Relaxed structures: P63/mmc Ti3SiC2(0001) on P63/mmc Ti2AlC(0001)

1 cell of Ti3SiC2(0001) on 1 of Ti2AlC(0001), with [1-210] along [11-20]; the film is strained by −0.5% and −0.5% in the plane and +0.4% along its normal. The learned potential PET-MAD placed the film on the substrate, for up to three pairs of terminations. DFT then relaxed up to 6 Å on each side of the interface, with the rest of the substrate held and the rest of the film rigid, and the same atoms of each slab alone.

The interface (2 Al, 6 C, 2 Si and 10 Ti atoms), relaxed in r2SCAN+rVV10:
20
Lattice="3.052 0 0 -1.526 2.6431 0 0 0 43.2" pbc="T T F"
Al 0.006 1.76 7.113
Ti 1.527 0.881 9.346
C -1.525 2.642 10.509
Ti 0.001 1.762 11.655
Al 1.526 0.881 13.904
Ti -0.002 1.762 16.169
C 1.524 2.643 17.309
Ti 1.523 0.881 18.478
Si -0.005 1.763 20.512
Ti 1.53 0.876 22.54
C 1.525 2.641 23.648
Ti -0.001 1.76 24.93
C 1.523 0.88 26.209
Ti 1.523 2.642 27.321
Si -0.003 1.761 29.352
Ti 1.523 2.642 31.383
C 1.525 0.879 32.487
Ti -0.004 1.759 33.767
C 1.524 2.64 35.082
Ti 1.522 0.877 36.14

The strained slab of P63/mmc Ti3SiC2(0001) alone (4 C, 2 Si and 6 Ti atoms), relaxed in r2SCAN+rVV10:
12
Lattice="3.052 0 0 -1.526 2.6431 0 0 0 28.8" pbc="T T F"
Si -0.053 1.787 6.521
Ti 1.53 0.872 8.674
C 1.521 2.639 9.779
Ti -0.003 1.757 11.065
C 1.522 0.877 12.344
Ti 1.522 2.639 13.457
Si -0.004 1.758 15.488
Ti 1.522 2.639 17.519
C 1.523 0.876 18.622
Ti -0.006 1.756 19.903
C 1.522 2.637 21.217
Ti 1.521 0.875 22.275

The interface (2 Al, 6 C, 2 Si and 10 Ti atoms), relaxed in r2SCAN+rVV10:
20
Lattice="3.052 0 0 -1.526 2.6431 0 0 0 43.2" pbc="T T F"
Al 0.006 1.76 6.764
Ti 1.527 0.881 8.997
C -1.525 2.642 10.16
Ti 0.001 1.762 11.306
Al 1.526 0.881 13.555
Ti 0.022 1.776 15.829
C 0.024 0.017 16.961
Ti 1.55 0.902 18.137
Ti 0.106 1.783 20.695
C 0.114 0.021 21.789
Ti 1.643 0.904 23.083
C 0.119 1.788 24.359
Ti 0.124 0.025 25.463
Si 1.65 0.906 27.494
Ti 0.124 0.025 29.525
C 0.124 1.787 30.638
Ti 1.649 0.906 31.928
C 0.125 0.025 33.206
Ti 0.123 1.788 34.33
Si 1.646 0.913 36.458

The strained slab of P63/mmc Ti3SiC2(0001) alone (4 C, 2 Si and 6 Ti atoms), relaxed in r2SCAN+rVV10:
12
Lattice="3.052 0 0 -1.526 2.6431 0 0 0 28.8" pbc="T T F"
Ti 0.144 1.819 6.541
C 0.148 0.055 7.581
Ti 1.673 0.936 8.911
C 0.147 1.817 10.178
Ti 0.148 0.055 11.282
Si 1.674 0.936 13.313
Ti 0.148 0.055 15.344
C 0.148 1.817 16.457
Ti 1.673 0.936 17.747
C 0.148 0.055 19.025
Ti 0.147 1.818 20.149
Si 1.67 0.943 22.276

The interface (2 Al, 6 C, 2 Si and 10 Ti atoms), relaxed in r2SCAN+rVV10:
20
Lattice="3.052 0 0 -1.526 2.6431 0 0 0 43.2" pbc="T T F"
Ti 0.001 1.76 6.914
C -1.524 2.64 8.064
Ti 1.529 0.878 9.212
Al 0 1.762 11.471
Ti 1.524 0.878 13.735
C 1.523 2.64 14.879
Ti -0.004 1.76 16.022
Al 1.519 0.878 18.286
Ti -0.006 1.757 20.56
C 1.522 2.637 21.639
Ti 1.52 0.876 22.937
C -0.006 1.756 24.211
Ti 1.522 2.636 25.313
Si 1.522 0.874 27.344
Ti 1.522 2.636 29.375
C -0.004 1.755 30.488
Ti 1.522 0.874 31.778
C 1.523 2.636 33.056
Ti -0.004 1.755 34.18
Si 1.519 0.881 36.307
